Relaxed structures: Ta(110) on YOF(0001) (rhombohedral oxyfluoride structure)

The metal film is strained to fit the substrate, and the learned potential PET-MAD placed it. DFT then relaxed the substrate's upper half and the film's two nearest planes, with the rest of the film rigid.

The substrate's slab alone (20 F, 20 O and 20 Y atoms), relaxed in r2SCAN+rVV10:
60
Lattice="5.679 3.2788 0 -1.893 9.8363 0 0 0 31.7668" pbc="T T F"
F 1.892 3.277 5.5
F 5.678 3.277 5.5
F -0.001 6.556 5.5
F 3.785 6.556 5.5
F 1.892 9.835 5.5
Y 1.892 1.092 6.562
Y -0.001 4.37 6.562
Y 3.786 4.37 6.562
Y 1.892 7.649 6.562
Y 3.785 10.928 6.562
O -0.001 2.185 7.127
O 3.785 2.185 7.127
O 1.892 5.463 7.127
O -0.001 8.742 7.127
O 3.785 8.742 7.127
O 1.893 1.092 8.813
O 0 4.371 8.813
O 3.786 4.371 8.813
O 1.893 7.65 8.813
O 3.786 10.928 8.813
Y 0 2.185 9.375
Y 3.786 2.185 9.375
Y 1.893 5.464 9.375
Y 0 8.743 9.375
Y 3.786 8.743 9.375
F 0 0 10.426
F 1.893 3.279 10.426
F 0 6.557 10.426
F 3.786 6.558 10.426
F 1.893 9.836 10.426
F 0 2.186 11.783
F 3.786 2.186 11.783
F 1.893 5.465 11.783
F 0 8.743 11.783
F 3.786 8.743 11.783
Y 0 -0.001 12.832
Y 1.893 3.278 12.832
Y 0 6.557 12.832
Y 3.786 6.557 12.832
Y 1.893 9.836 12.832
O 1.893 1.092 13.394
O 0 4.371 13.394
O 3.785 4.371 13.394
O 1.893 7.65 13.394
O 3.785 10.929 13.394
O 1.892 3.278 15.077
O 5.678 3.278 15.077
O -0.001 6.556 15.077
O 3.785 6.556 15.077
O 1.892 9.835 15.077
Y 1.892 1.092 15.643
Y -0.001 4.371 15.643
Y 3.785 4.371 15.643
Y 1.892 7.649 15.643
Y 3.785 10.928 15.643
F -0.001 2.185 16.704
F 3.785 2.185 16.704
F 1.892 5.464 16.704
F -0.001 8.742 16.704
F 3.785 8.742 16.704

The strained film alone (32 Ta atoms), relaxed in r2SCAN+rVV10:
32
Lattice="5.679 3.2788 0 -1.893 9.8363 0 0 0 31.7668" pbc="T T F"
Ta 0.17 2.613 19.097
Ta 3.009 4.253 19.097
Ta 0.406 5.482 19.097
Ta 3.246 7.122 19.097
Ta 0.643 8.351 19.097
Ta 3.483 9.991 19.097
Ta 0.88 11.22 19.097
Ta 3.719 12.86 19.097
Ta 1.589 3.43 21.318
Ta 4.428 5.07 21.318
Ta 1.826 6.299 21.318
Ta -0.777 7.529 21.318
Ta 4.665 7.939 21.318
Ta 2.062 9.168 21.318
Ta -0.541 10.398 21.318
Ta 2.299 12.037 21.318
Ta 0.171 2.607 23.619
Ta 3.011 4.246 23.619
Ta 0.408 5.476 23.619
Ta 3.247 7.115 23.619
Ta 0.644 8.345 23.619
Ta 3.484 9.984 23.619
Ta 0.881 11.214 23.619
Ta 3.72 12.853 23.619
Ta 1.591 3.427 25.949
Ta 4.43 5.066 25.949
Ta 1.827 6.296 25.949
Ta -0.775 7.525 25.949
Ta 4.667 7.935 25.949
Ta 2.064 9.165 25.949
Ta -0.539 10.394 25.949
Ta 2.301 12.034 25.949
